Relaxed crystal structures

Bi2HgTe4 (R-3m), relaxed in rev-vdW-DF2:
{"group": "R-3m", "cell": {"a": 4.434, "c": 40.464}, "sites": [["Hg", "3a", 0, 0, 0], ["Bi", "6c", 0, 0, 0.425], ["Te", "6c", 0, 0, 0.1345], ["Te", "6c", 0, 0, 0.2916]]}

Bi2Sb2Te3 (R-3m), relaxed in rev-vdW-DF2:
{"group": "R-3m", "cell": {"a": 4.419, "c": 41.491}, "sites": [["Te", "3a", 0, 0, 0], ["Sb", "6c", 0, 0, 0.1483], ["Bi", "6c", 0, 0, 0.2845], ["Te", "6c", 0, 0, 0.4244]]}
